Relaxed structures: C2/m Ga4GeO8(001) on P63/mmc MoTe2(0001)

4 cells of Ga4GeO8(001) on 7 of MoTe2(0001), with [010] along [1-100]; the film is strained by +2.1% and +1.9% in the plane and −1.2% along its normal. The learned potential PET-MAD placed the film on the substrate, for up to three pairs of terminations. DFT then relaxed up to 6 Å on each side of the interface, with the rest of the substrate held and the rest of the film rigid, and the same atoms of each slab alone.

The interface (48 Ga, 12 Ge, 28 Mo, 96 O and 56 Te atoms), relaxed in r2SCAN+rVV10:
240
Lattice="0 6.1415 0 -12.4104 -3.0708 0 0 0 64" pbc="T T F"
Te -10.642 -2.047 7.12
Te -8.87 1.024 7.12
Te -5.324 1.024 7.12
Te -1.778 1.024 7.12
Te -7.097 4.094 7.12
Te -3.551 4.094 7.12
Te -0.005 4.094 7.12
Mo -8.872 -1.023 8.909
Mo -5.326 -1.023 8.909
Mo -10.644 2.048 8.909
Mo -7.099 2.048 8.909
Mo -3.553 2.048 8.909
Mo -0.007 2.048 8.909
Mo -1.78 5.119 8.909
Te -10.643 -2.047 10.703
Te -8.87 1.023 10.703
Te -5.325 1.024 10.703
Te -1.779 1.024 10.703
Te -7.098 4.094 10.703
Te -3.552 4.094 10.703
Te -0.006 4.094 10.703
Te -8.865 -1.024 14.181
Te -5.319 -1.024 14.181
Te -10.637 2.047 14.181
Te -7.092 2.047 14.181
Te -3.546 2.047 14.181
Te 0 2.047 14.181
Te -1.773 5.118 14.181
Mo -10.637 -2.047 15.976
Mo -8.865 1.024 15.976
Mo -5.319 1.024 15.976
Mo -1.773 1.024 15.976
Mo -7.092 4.094 15.976
Mo -3.546 4.094 15.976
Mo 0 4.094 15.976
Te -8.865 -1.024 17.772
Te -5.319 -1.024 17.772
Te -10.637 2.047 17.772
Te -7.092 2.047 17.772
Te -3.546 2.047 17.772
Te 0 2.047 17.772
Te -1.773 5.118 17.772
Te -10.637 -2.047 21.301
Te -8.865 1.024 21.301
Te -5.319 1.024 21.301
Te -1.773 1.024 21.301
Te -7.092 4.094 21.301
Te -3.546 4.094 21.301
Te 0 4.094 21.301
Mo -8.865 -1.024 23.096
Mo -5.319 -1.024 23.096
Mo -10.637 2.047 23.096
Mo -7.092 2.047 23.096
Mo -3.546 2.047 23.096
Mo 0 2.047 23.096
Mo -1.773 5.118 23.096
Te -10.637 -2.047 24.892
Te -8.865 1.024 24.892
Te -5.319 1.024 24.892
Te -1.773 1.024 24.892
Te -7.092 4.094 24.892
Te -3.546 4.094 24.892
Te 0 4.094 24.892
Te -8.874 -1.051 28.392
Te -12.408 -1.039 28.395
Te -5.322 -1.03 28.391
Te -10.636 2.026 28.397
Te -7.093 2.039 28.381
Te -3.544 2.047 28.377
Te -1.765 5.099 28.393
Mo -10.645 -2.072 30.196
Mo -12.403 1.004 30.198
Mo -8.853 0.999 30.176
Mo -5.313 1.031 30.174
Mo -1.784 1.013 30.173
Mo -7.097 4.079 30.187
Mo -3.546 4.085 30.184
Te -8.876 -1.049 31.982
Te -5.321 -1.006 31.951
Te -10.609 2.01 31.971
Te -7.086 2.028 31.971
Te -3.544 2.043 31.982
Te -0.024 2.015 31.971
Te -1.772 5.116 31.974
O -11.438 -0.312 34.777
O -5.265 1.091 34.754
O -11.499 2.762 34.786
O -5.264 4.131 34.799
O -7.97 -0.381 35.51
O -1.782 1.153 35.487
O -7.996 2.691 35.498
O -1.78 4.206 35.515
Ga -6.841 1.161 35.656
Ga -0.623 2.677 35.658
Ga -6.849 4.217 35.686
Ga -0.665 5.753 35.683
Ga -9.916 -0.374 35.783
Ga -3.737 1.146 35.753
Ga -9.957 2.696 35.769
Ga -3.73 4.203 35.791
O -10.094 -1.912 36.81
O -3.892 -0.389 36.8
O -10.094 1.166 36.811
O -3.888 2.664 36.816
O -12.352 -0.392 37.466
O -6.145 1.153 37.463
O -12.36 2.681 37.479
O -6.153 4.221 37.483
Ge -11.37 -1.918 38.219
Ge -5.161 -0.388 38.218
Ge -11.369 1.153 38.219
Ge -5.163 2.678 38.219
O -4.13 4.219 38.849
O -10.338 -0.379 38.85
O -4.134 1.143 38.853
O -10.341 2.693 38.854
O -12.278 -1.924 39.81
O -6.073 -0.39 39.809
O -12.278 1.145 39.81
O -6.069 2.681 39.811
Ga -9.337 -0.374 40.364
Ga -3.132 1.161 40.364
Ga -9.337 2.696 40.364
Ga -3.132 4.232 40.364
O -8.333 -1.908 40.533
O -2.128 -0.373 40.533
O -8.333 1.163 40.533
O -2.128 2.698 40.533
Ga -6.4 1.142 40.959
Ga -0.195 2.677 40.959
Ga -6.4 4.212 40.959
Ga -0.195 5.748 40.959
O -10.639 -0.398 41.725
O -4.434 1.137 41.725
O -10.639 2.673 41.725
O -4.434 4.208 41.725
O -6.598 -0.394 42.305
O -0.393 1.142 42.305
O -6.598 2.677 42.305
O -0.393 4.212 42.305
Ga -10.84 -1.932 43.071
Ga -4.635 -0.397 43.071
Ga -10.84 1.138 43.071
Ga -4.635 2.674 43.071
O -8.906 -1.95 43.497
O -2.701 -0.415 43.497
O -8.906 1.12 43.497
O -2.701 2.656 43.497
Ga -7.903 -0.412 43.664
Ga -1.698 1.123 43.664
Ga -7.903 2.659 43.664
Ga -1.698 4.194 43.664
O -11.26 -0.395 44.173
O -5.055 1.141 44.173
O -11.26 2.676 44.173
O -5.055 4.212 44.173
O -6.975 -0.398 45.26
O -0.769 1.137 45.26
O -6.975 2.673 45.26
O -0.769 4.208 45.26
Ge -12.069 -0.39 45.812
Ge -5.863 1.145 45.812
Ge -12.069 2.681 45.812
Ge -5.863 4.216 45.812
O -10.955 -1.926 46.362
O -4.75 -0.391 46.362
O -10.955 1.145 46.362
O -4.75 2.68 46.362
O -6.67 1.14 47.451
O -0.465 2.675 47.451
O -6.67 4.211 47.451
O -0.465 5.746 47.451
Ga -10.029 -1.91 47.958
Ga -3.824 -0.374 47.958
Ga -10.029 1.161 47.958
Ga -3.824 2.697 47.958
O -9.025 -0.373 48.127
O -2.82 1.163 48.127
O -9.025 2.698 48.127
O -2.82 4.233 48.127
Ga -7.092 -0.394 48.553
Ga -0.887 1.142 48.553
Ga -7.092 2.677 48.553
Ga -0.887 4.212 48.553
O -11.331 -1.933 49.32
O -5.126 -0.398 49.32
O -11.331 1.137 49.32
O -5.126 2.673 49.32
O -7.29 1.142 49.899
O -1.085 2.677 49.899
O -7.29 4.212 49.899
O -1.085 5.748 49.899
Ga -11.532 -0.397 50.665
Ga -5.327 1.138 50.665
Ga -11.532 2.674 50.665
Ga -5.327 4.209 50.665
O -9.598 -0.415 51.091
O -3.393 1.12 51.091
O -9.598 2.656 51.091
O -3.393 4.191 51.091
Ga -8.595 -1.948 51.258
Ga -2.39 -0.412 51.258
Ga -8.595 1.123 51.258
Ga -2.39 2.659 51.258
O -11.952 -1.93 51.767
O -5.747 -0.395 51.767
O -11.952 1.141 51.767
O -5.747 2.676 51.767
O -7.627 1.133 52.789
O -1.421 2.669 52.789
O -7.627 4.204 52.789
O -1.421 5.739 52.789
Ge -6.592 -0.397 53.402
Ge -0.387 1.138 53.402
Ge -6.592 2.673 53.402
Ge -0.387 4.209 53.402
O -11.792 -0.398 54.138
O -5.587 1.137 54.138
O -11.792 2.672 54.138
O -5.587 4.208 54.138
O -7.858 -0.403 54.813
O -1.653 1.133 54.813
O -7.858 2.668 54.813
O -1.653 4.203 54.813
Ga -7.989 -1.938 55.845
Ga -1.784 -0.403 55.845
Ga -7.989 1.133 55.845
Ga -1.784 2.668 55.845
Ga -11.105 -0.398 55.958
Ga -4.9 1.137 55.958
Ga -11.105 2.673 55.958
Ga -4.9 4.208 55.958
O -9.959 -1.935 56.137
O -3.753 -0.4 56.137
O -9.959 1.136 56.137
O -3.753 2.671 56.137
O -6.477 1.127 56.847
O -0.271 2.662 56.847
O -6.477 4.197 56.847
O -0.271 5.733 56.847

The strained slab of C2/m Ga4GeO8(001) alone (48 Ga, 12 Ge and 96 O atoms), relaxed in r2SCAN+rVV10:
156
Lattice="0 6.1415 0 -12.4104 -3.0708 0 0 0 35.84" pbc="T T F"
O -11.46 -0.384 6.888
O -5.255 1.152 6.888
O -11.46 2.687 6.888
O -5.256 4.222 6.888
O -7.988 -0.386 7.593
O -1.783 1.15 7.593
O -7.988 2.685 7.593
O -1.783 4.221 7.593
Ga -6.838 1.15 7.766
Ga -0.633 2.685 7.765
Ga -6.838 4.22 7.766
Ga -0.633 5.756 7.765
Ga -9.947 -0.385 7.896
Ga -3.742 1.15 7.896
Ga -9.947 2.686 7.895
Ga -3.742 4.221 7.896
O -10.088 -1.92 8.934
O -3.883 -0.385 8.934
O -10.088 1.151 8.934
O -3.883 2.686 8.934
O -12.361 -0.387 9.581
O -6.155 1.148 9.582
O -12.361 2.684 9.581
O -6.156 4.219 9.582
Ge -11.377 -1.922 10.33
Ge -5.172 -0.386 10.33
Ge -11.377 1.149 10.33
Ge -5.172 2.684 10.33
O -10.351 -0.384 10.97
O -4.146 1.151 10.97
O -10.351 2.687 10.97
O -4.146 4.222 10.969
O -12.288 -1.925 11.924
O -6.083 -0.39 11.924
O -12.288 1.145 11.923
O -6.082 2.681 11.924
Ga -9.347 -0.375 12.478
Ga -3.142 1.16 12.478
Ga -9.347 2.696 12.478
Ga -3.142 4.231 12.478
O -8.343 -1.909 12.647
O -2.138 -0.374 12.647
O -8.343 1.162 12.647
O -2.138 2.697 12.647
Ga -6.41 1.141 13.073
Ga -0.205 2.676 13.073
Ga -6.41 4.212 13.073
Ga -0.205 5.747 13.073
O -10.649 -0.399 13.839
O -4.444 1.137 13.839
O -10.649 2.672 13.839
O -4.444 4.207 13.839
O -6.608 -0.394 14.418
O -0.403 1.141 14.418
O -6.608 2.676 14.418
O -0.403 4.212 14.418
Ga -10.85 -1.933 15.185
Ga -4.645 -0.398 15.185
Ga -10.85 1.138 15.185
Ga -4.645 2.673 15.185
O -8.916 -1.951 15.611
O -2.711 -0.416 15.611
O -8.916 1.12 15.611
O -2.711 2.655 15.611
Ga -7.913 -0.413 15.778
Ga -1.708 1.122 15.778
Ga -7.913 2.658 15.778
Ga -1.708 4.193 15.778
O -11.27 -0.395 16.287
O -5.065 1.14 16.287
O -11.27 2.676 16.287
O -5.065 4.211 16.287
O -6.985 -0.399 17.373
O -0.779 1.137 17.373
O -6.985 2.672 17.373
O -0.779 4.207 17.373
Ge -12.078 -0.391 17.925
Ge -5.873 1.145 17.925
Ge -12.078 2.68 17.925
Ge -5.873 4.215 17.925
O -10.965 -1.927 18.476
O -4.76 -0.391 18.476
O -10.965 1.144 18.476
O -4.76 2.679 18.476
O -6.68 1.139 19.565
O -0.475 2.675 19.565
O -6.68 4.21 19.565
O -0.475 5.745 19.565
Ga -10.039 -1.91 20.072
Ga -3.834 -0.375 20.072
Ga -10.039 1.16 20.072
Ga -3.834 2.696 20.072
O -9.035 -0.374 20.241
O -2.83 1.162 20.241
O -9.035 2.697 20.241
O -2.83 4.233 20.241
Ga -7.102 -0.394 20.667
Ga -0.897 1.141 20.667
Ga -7.102 2.676 20.667
Ga -0.897 4.212 20.667
O -11.341 -1.934 21.433
O -5.136 -0.399 21.433
O -11.341 1.137 21.433
O -5.136 2.672 21.433
O -7.3 1.141 22.012
O -1.095 2.676 22.012
O -7.3 4.212 22.012
O -1.095 5.747 22.012
Ga -11.542 -0.398 22.779
Ga -5.337 1.138 22.779
Ga -11.542 2.673 22.779
Ga -5.337 4.208 22.779
O -9.608 -0.416 23.205
O -3.403 1.12 23.205
O -9.608 2.655 23.205
O -3.403 4.191 23.205
Ga -8.605 -1.948 23.372
Ga -2.4 -0.413 23.372
Ga -8.605 1.122 23.372
Ga -2.4 2.658 23.372
O -11.962 -1.931 23.881
O -5.757 -0.395 23.881
O -11.962 1.14 23.881
O -5.757 2.675 23.881
O -7.636 1.133 24.903
O -1.431 2.668 24.903
O -7.636 4.203 24.903
O -1.431 5.739 24.903
Ge -6.601 -0.398 25.516
Ge -0.396 1.137 25.516
Ge -6.601 2.673 25.516
Ge -0.396 4.208 25.516
O -11.802 -0.399 26.251
O -5.597 1.136 26.251
O -11.802 2.672 26.251
O -5.597 4.207 26.251
O -7.868 -0.403 26.927
O -1.662 1.132 26.927
O -7.868 2.667 26.927
O -1.662 4.203 26.927
Ga -7.999 -1.939 27.959
Ga -1.794 -0.403 27.959
Ga -7.999 1.132 27.959
Ga -1.794 2.668 27.959
Ga -11.115 -0.399 28.071
Ga -4.91 1.137 28.071
Ga -11.115 2.672 28.071
Ga -4.91 4.207 28.071
O -9.968 -1.936 28.25
O -3.763 -0.401 28.25
O -9.968 1.135 28.25
O -3.763 2.67 28.25
O -6.486 1.126 28.961
O -0.281 2.661 28.961
O -6.486 4.197 28.961
O -0.281 5.732 28.961
